Relaxed surfaces of CaInO2Cl (C2/m)

Miller indices refer to the conventional cell with roughly a = 11.3 Å, b = 4.0 Å, c = 8.8 Å, beta = 105.4°. A slab's termination, or an adsorbate's site, needn't be the most stable one. Unless it was free, the lattice is the bulk crystal's, which may come from another functional.

A (001) slab (4 Ca, 4 Cl, 4 In and 8 O atoms), relaxed in r2SCAN+rVV10:
20
Lattice="3.9675 0 0 -1.9838 5.5216 0 0 0 29.0506" pbc="T T F"
Cl 0 2.69 7.389
Ca 1.984 4.685 8.035
O 0 5.441 8.956
O 1.984 3.618 10.014
In 1.984 1.518 10.236
In 0 3.995 10.669
O 0 1.901 10.915
O 1.984 0.079 11.942
Ca 0 0.719 12.894
Cl 1.984 3.031 13.405
Cl 0 0.653 15.645
Ca 1.984 2.965 16.157
O 0 3.604 17.108
O 1.984 1.782 18.136
In 0 5.21 18.381
In 0 2.165 18.814
O 0 0.066 19.037
O 0 3.764 20.094
Ca 1.984 4.52 21.016
Cl 1.984 0.994 21.662

A (10-1) slab (6 Ca, 6 Cl, 6 In and 12 O atoms), relaxed in r2SCAN+rVV10:
30
Lattice="3.9675 0 0 0 12.2854 0 0 0 25.5873" pbc="T T F"
Cl 0 8.224 7.643
O 1.984 2.481 8.199
O 0 5.22 8.393
Ca 1.984 6.301 8.548
In 0 3.249 8.57
In 1.984 1.023 9.749
Ca 0 9.965 9.675
O 1.984 11.226 9.819
O 0 1.708 10.009
Cl 1.984 7.987 10.812
Cl 1.984 4.164 11.22
O 0 10.512 11.879
O 1.984 1.018 11.975
In 1.984 11.262 12.068
Ca 0 2.134 12.315
Ca 1.984 6.014 13.272
In 0 9.171 13.519
O 0 7.13 13.613
O 1.984 9.922 13.709
Cl 0 3.984 14.368
Cl 0 0.162 14.775
O 1.984 6.44 15.578
In 0 7.125 15.838
O 0 9.207 15.768
Ca 1.984 10.468 15.912
Ca 0 1.847 17.04
In 1.984 4.899 17.018
O 1.984 2.928 17.194
O 0 5.667 17.389
Cl 1.984 12.209 17.944

A (20-3) slab (8 Ca, 8 Cl, 8 In and 16 O atoms), relaxed in r2SCAN+rVV10:
40
Lattice="3.9675 0 0 1.9838 16.8248 0 0 0 24.6876" pbc="T T F"
O 3.968 10.155 7.498
In 1.984 10.84 8.031
Ca 1.984 5.168 8.136
Cl 1.984 15.874 8.248
O 1.984 12.797 8.305
O 3.968 6.381 8.387
Cl 3.968 3.182 8.534
In 3.968 8.425 8.744
Ca 3.968 13.82 8.745
O 1.984 9.042 9.128
O 1.984 5.339 10.312
Ca 3.968 0.608 10.425
In 3.968 5.989 10.73
Cl 3.968 11.181 10.803
O 3.968 8.005 10.92
O 1.984 1.596 11.038
Cl 3.968 14.955 11.305
In 1.984 3.6 11.52
Ca 1.984 8.994 11.478
O 3.968 4.251 11.92
O 3.968 0.4 12.768
In 1.984 1.051 13.168
Ca 3.968 12.482 13.209
Cl 1.984 6.52 13.382
O 1.984 3.055 13.649
O 1.984 13.471 13.767
Cl 1.984 10.295 13.884
In 1.984 15.486 13.958
Ca 3.968 4.043 14.262
O 3.968 16.137 14.375
O 3.968 12.433 15.56
Ca 1.984 7.655 15.943
In 1.984 13.051 15.944
Cl 3.968 1.469 16.154
O 1.984 15.095 16.3
Cl 3.968 5.601 16.439
O 3.968 8.678 16.382
Ca 3.968 16.307 16.552
In 3.968 10.635 16.657
O 1.984 11.321 17.19

A (40-3) slab (10 Ca, 10 Cl, 10 In and 20 O atoms), relaxed in r2SCAN+rVV10:
50
Lattice="3.9675 0 0 1.9838 20.7581 0 0 0 26.932" pbc="T T F"
Cl 3.968 7.56 7.724
O 3.968 13.396 8.817
O 3.968 4.726 8.932
Ca 1.984 5.815 8.934
In 1.984 12.841 8.939
O 1.984 1.991 9.166
In 3.968 2.807 9.408
O 1.984 10.803 9.389
Ca 3.968 9.587 9.467
Cl 1.984 16.138 9.715
In 1.984 0.815 10.94
Cl 1.984 7.823 10.92
Ca 3.968 14.491 10.971
O 3.968 1.533 11.085
O 1.984 13.287 11.062
O 3.968 19.525 11.333
Ca 1.984 18.257 11.421
O 3.968 10.532 11.54
In 1.984 11.3 11.591
Cl 1.984 4.159 11.901
Cl 3.968 16.558 12.858
O 1.984 1.174 13.129
Ca 3.968 2.338 13.296
In 3.968 9.488 13.379
O 1.984 10.257 13.437
O 1.984 19.166 13.495
Ca 1.984 6.327 13.636
In 3.968 19.935 13.553
O 3.968 7.491 13.803
Cl 3.968 12.865 14.074
Cl 3.968 4.505 15.031
In 1.984 18.123 15.341
O 3.968 18.891 15.392
Ca 1.984 11.166 15.511
O 3.968 9.898 15.599
O 1.984 7.132 15.847
O 1.984 16.136 15.87
Cl 3.968 0.842 16.012
In 3.968 7.85 15.992
Ca 3.968 14.932 15.961
Cl 1.984 13.285 17.217
In 1.984 5.858 17.524
O 1.984 18.62 17.543
Ca 3.968 19.836 17.465
O 3.968 6.674 17.766
Ca 3.968 2.85 17.998
O 1.984 3.939 18
In 1.984 16.582 17.993
O 3.968 16.027 18.115
Cl 1.984 1.105 19.208

A (001) slab (6 Ca, 6 Cl, 6 In and 12 O atoms), relaxed in r2SCAN+rVV10 with the first 10 atoms held:
30
Lattice="3.9675 0 0 -1.9838 5.5216 0 0 0 37.1866" pbc="T T F"
Cl 0 0.653 15.646
Ca 1.984 2.977 16.151
O 0 3.611 17.104
O 1.984 1.779 18.119
In 0 5.208 18.393
In 0 2.159 18.794
O 0 0.067 19.067
O 0 3.757 20.083
Ca 1.984 4.39 21.035
Cl 1.984 1.193 21.541
Cl 0 2.69 7.389
Ca 1.984 4.685 8.035
O 0 5.441 8.956
O 1.984 3.618 10.014
In 1.984 1.518 10.236
In 0 3.995 10.669
O 0 1.901 10.915
O 1.984 0.079 11.942
Ca 0 0.719 12.894
Cl 1.984 3.031 13.405
Cl 1.984 4.336 23.781
Ca 1.984 1.127 24.293
O 0 1.766 25.244
O 0 5.466 26.272
In 0 3.372 26.517
In 0 0.328 26.95
O 1.984 3.749 27.173
O 0 1.926 28.23
Ca 1.984 2.682 29.152
Cl 0 4.677 29.798
